Relaxed structures: KNb0.5Sb0.5O3/PbHf0.75Ti0.25O3 on KNbO3(001)

Each layer is strained to the substrate's lattice, and an alloy is one ordered cell. In a superlattice, the layers' middles were held while the interfaces relaxed.

Bulk PbHf0.75Ti0.25O3, strained in its (001) plane, started from a⁻a⁻c⁻ tilts (PbHf0.75Ti0.25O3), relaxed in r2SCAN:
{"group": "P-1", "cell": {"a": 5.652, "b": 5.652, "c": 8.281, "alpha": 90.11, "beta": 90.32, "gamma": 90.0}, "sites": [["Hf", "1a", 0, 0, 0], ["Hf", "1b", 0, 0, 0.5], ["Hf", "1e", 0.5, 0.5, 0], ["O", "2i", 0.0284, 0.9701, 0.2504], ["O", "2i", 0.1901, 0.3102, 0.001], ["O", "2i", 0.2394, 0.7241, 0.5226], ["O", "2i", 0.2778, 0.2373, 0.4984], ["O", "2i", 0.3078, 0.8077, 0.9778], ["O", "2i", 0.4714, 0.5291, 0.2556], ["Pb", "2i", 0.0117, 0.5051, 0.2538], ["Pb", "2i", 0.4955, 0.9918, 0.2596], ["Ti", "1h", 0.5, 0.5, 0.5]]}

A superlattice of the two layers (10 Hf, 11 K, 6 Nb, 72 O, 13 Pb, 5 Sb and 3 Ti atoms), relaxed in r2SCAN:
120
Lattice="5.652 0 0 0 5.652 0 -0.1483 -0.0505 48.7505" pbc="T T T"
Nb 5.647 0.021 0.005
K 2.825 0.005 1.991
K 0 2.827 1.988
O 2.813 2.843 2.011
O 0.025 5.636 1.97
Sb 0.002 0.001 3.978
O 1.414 1.408 3.964
O 4.247 1.411 3.951
Nb 2.825 2.83 3.959
O 1.41 4.241 3.975
O 4.244 4.245 3.961
O -0.002 0.003 5.957
K 2.828 0.001 5.959
K 0 2.826 5.958
O 2.83 2.825 5.964
Nb 0 0 7.941
O 1.413 1.413 7.941
O 4.239 1.413 7.941
Sb 2.826 2.826 7.941
O 1.413 4.239 7.941
O 4.239 4.239 7.941
O 0 0 9.926
K 2.826 0 9.926
K 0 2.826 9.926
O 2.826 2.826 9.927
Sb 0 0 11.912
O 1.413 1.413 11.912
O 4.239 1.413 11.912
Nb 2.826 2.826 11.912
O 1.413 4.239 11.912
O 4.239 4.239 11.912
O 0 0 13.897
K 2.826 0 13.897
K 0 2.826 13.897
O 2.826 2.826 13.897
Nb 0 -0.001 15.871
O 1.41 1.411 15.876
O 4.24 1.411 15.88
Sb 2.825 2.826 15.878
O 1.41 4.24 15.871
O 4.24 4.24 15.876
K 2.825 -0.001 17.848
O 0.005 -0.009 17.865
K 0.001 2.826 17.852
O 2.815 2.832 17.851
Sb 0 0.001 19.837
O 4.24 1.418 19.82
O 4.221 4.252 19.85
O 1.422 1.4 19.851
Nb 2.83 2.823 19.855
O 1.409 4.24 19.868
O -0.046 0.018 21.803
K 0.007 2.832 21.845
O 2.84 2.791 21.81
Pb 2.846 0.01 21.943
O 1.743 4.564 23.794
Hf 0 -0.01 23.914
O 3.914 1.09 23.949
O 1.112 1.7 24.03
Hf 2.819 2.822 23.971
O 4.521 3.942 24.024
Pb 0.045 2.846 26.011
O 0.131 5.503 25.988
O 2.66 2.974 26.058
Pb 2.764 5.572 26.067
O 4.281 1.567 27.893
Hf -0.036 -0.009 28.054
O 1.552 1.319 28.056
Ti 2.798 2.807 28.073
O 4.036 4.319 28.078
O 1.316 4.083 28.23
Pb 2.803 0.019 30.036
O 5.455 0.151 30.12
O 2.935 2.66 30.079
Pb 5.55 2.784 30.089
O 1.684 4.546 32.005
Hf -0.057 -0.019 32.189
O 1.017 1.734 32.197
Hf 2.769 2.807 32.189
O 4.521 3.879 32.181
O 3.854 1.067 32.373
Pb -0.003 2.831 34.29
O 2.596 2.967 34.306
O 0.093 5.459 34.262
Pb 2.732 5.583 34.339
O 4.22 1.532 36.142
Hf -0.08 -0.027 36.329
O 1.49 1.314 36.317
Ti 2.746 2.799 36.329
O 4.003 4.283 36.342
O 1.273 4.066 36.517
Pb 2.761 0.015 38.32
O 5.4 0.138 38.396
O 2.897 2.63 38.353
Pb 5.495 2.766 38.368
O 1.637 4.531 40.302
Hf -0.105 -0.032 40.467
O 0.974 1.717 40.471
Hf 2.724 2.789 40.464
O 4.472 3.869 40.459
O 3.809 1.054 40.64
O 0.03 5.456 42.546
Pb -0.052 2.827 42.565
O 2.563 2.929 42.582
Pb 2.677 5.569 42.598
O 4.23 1.565 44.486
Hf -0.133 -0.025 44.615
O 1.508 1.215 44.6
Ti 2.694 2.804 44.609
O 3.893 4.32 44.619
O 1.134 3.958 44.742
Pb 2.694 0.072 46.604
O 2.788 2.652 46.574
Pb 5.475 2.849 46.62
O 5.434 -0.007 46.682
O 1.134 1.426 48.61
O 4.257 4.089 48.617
O 1.333 4.317 48.553
O 4.001 1.197 48.687
Hf 2.681 2.798 48.701
